Relaxed structures from a DFT study of these cases:
- the reaction CH3S* → CH3* + S* at a full inhibitor layer of methanethiol (bound by MeSH → CH3S* + ½ H2; 6.1 per nm²) on bare Cu(111)
- the reaction 2 CH3S* → (CH3S)2 at a full inhibitor layer of methanethiol (bound by MeSH → CH3S* + ½ H2; 6.1 per nm²) on bare Cu(111)

They can include metastable forms and reference structures, such as a clean host or a free molecule. Learned potentials proposed many of the starting structures, and made any amorphous part.

A slab (C7Cu108H21S7), relaxed in r2SCAN+rVV10 with the first 54 atoms held:
143
Lattice="13.0813 0 0 -6.5407 11.3288 0 0 0 25" pbc="T T F"
Cu 2.907 0 6
Cu 7.267 0 6
Cu 11.628 0 6
Cu 0.727 1.259 6
Cu 5.087 1.259 6
Cu 9.448 1.259 6
Cu -1.454 2.518 6
Cu 2.907 2.518 6
Cu 7.267 2.518 6
Cu 0.727 3.776 6
Cu 5.087 3.776 6
Cu 9.448 3.776 6
Cu -1.454 5.035 6
Cu 2.907 5.035 6
Cu 7.267 5.035 6
Cu -3.634 6.294 6
Cu 0.727 6.294 6
Cu 5.087 6.294 6
Cu -1.454 7.553 6
Cu 2.907 7.553 6
Cu 7.267 7.553 6
Cu -3.634 8.811 6
Cu 0.727 8.811 6
Cu 5.087 8.811 6
Cu -5.814 10.07 6
Cu -1.453 10.07 6
Cu 2.907 10.07 6
Cu 1.454 0 8.056
Cu 5.814 0 8.056
Cu 10.174 0 8.056
Cu -0.727 1.259 8.056
Cu 3.634 1.259 8.056
Cu 7.994 1.259 8.056
Cu 1.454 2.518 8.056
Cu 5.814 2.518 8.056
Cu 10.174 2.518 8.056
Cu -0.727 3.776 8.056
Cu 3.634 3.776 8.056
Cu 7.994 3.776 8.056
Cu -2.907 5.035 8.056
Cu 1.454 5.035 8.056
Cu 5.814 5.035 8.056
Cu -0.727 6.294 8.056
Cu 3.634 6.294 8.056
Cu 7.994 6.294 8.056
Cu -2.907 7.553 8.056
Cu 1.454 7.553 8.056
Cu 5.814 7.553 8.056
Cu -5.087 8.811 8.056
Cu -0.727 8.811 8.056
Cu 3.634 8.811 8.056
Cu -2.907 10.07 8.056
Cu 1.454 10.07 8.056
Cu 5.814 10.07 8.056
Cu 2.181 1.23 10.103
Cu 6.534 1.238 10.08
Cu 10.876 1.248 10.11
Cu -0.007 2.519 10.065
Cu 4.346 2.503 10.071
Cu 8.723 2.502 10.089
Cu 2.179 3.782 10.093
Cu 6.534 3.772 10.086
Cu 10.873 3.781 10.117
Cu -0.027 5.037 10.116
Cu 4.341 5.037 10.12
Cu 8.706 5.013 10.138
Cu -2.183 6.293 10.091
Cu 2.167 6.28 10.089
Cu 6.548 6.283 10.086
Cu -0.01 7.532 10.139
Cu 4.37 7.533 10.099
Cu 8.711 7.559 10.13
Cu -2.19 8.798 10.14
Cu 2.17 8.804 10.111
Cu 6.531 8.803 10.117
Cu -4.36 10.067 10.089
Cu -0.005 10.053 10.093
Cu 4.363 10.06 10.093
Cu -2.2 11.298 10.129
Cu 2.181 11.315 10.135
Cu 6.517 11.327 10.106
Cu 7.274 0.063 12.121
Cu 0.717 1.29 12.106
Cu 5.066 1.278 12.1
Cu -1.421 2.524 12.086
Cu 2.902 2.513 12.113
Cu 7.235 2.51 12.088
Cu 0.727 3.738 12.089
Cu 5.065 3.72 12.101
Cu 9.439 6.283 12.105
Cu 2.938 7.526 12.08
Cu -5.827 10.107 12.092
Cu 2.868 0.059 12.231
Cu 11.638 0.071 12.181
Cu 9.428 1.258 12.204
Cu 9.404 3.776 12.209
Cu -1.485 4.98 12.186
Cu 2.941 4.988 12.219
Cu 7.231 4.967 12.166
Cu 5.113 6.243 12.153
Cu 0.734 6.251 12.168
Cu -1.502 7.556 12.187
Cu 7.25 7.593 12.165
Cu -3.688 8.806 12.188
Cu 0.763 8.753 12.159
Cu 5.075 8.751 12.156
Cu -1.456 10.082 12.166
Cu 2.933 10.053 12.159
S 0.053 10.022 13.863
S 4.489 10.047 13.932
S 2.037 6.051 14.011
S -1.596 6.259 14.038
S 6.686 6.306 13.957
S 9.359 2.512 14.092
S -3.69 10.06 14.063
H 0.973 3.953 14.676
H 7.184 1.651 14.803
H 7.238 3.436 14.868
H 9.407 5.354 14.923
H -3.676 7.142 14.941
H 7.308 9.152 14.938
H -5.82 10.932 14.878
C 7.793 2.517 15.062
C -3.081 6.247 15.115
H 4.777 7.306 15.078
C -5.202 10.065 15.107
C 1.449 4.78 15.205
H 4.735 5.529 15.175
C 5.372 6.409 15.242
H 2.64 9.108 15.185
H 2.62 10.898 15.211
C 3.244 10.008 15.286
H -0.887 8.424 15.385
C -0.498 9.435 15.506
H 2.309 4.417 15.766
H 0.728 5.255 15.869
H -1.275 10.107 15.865
H 8.074 2.47 16.114
H -2.716 6.234 16.143
H -4.867 10.11 16.144
H 5.875 6.45 16.207
H 0.366 9.442 16.169
H 3.795 10.003 16.225
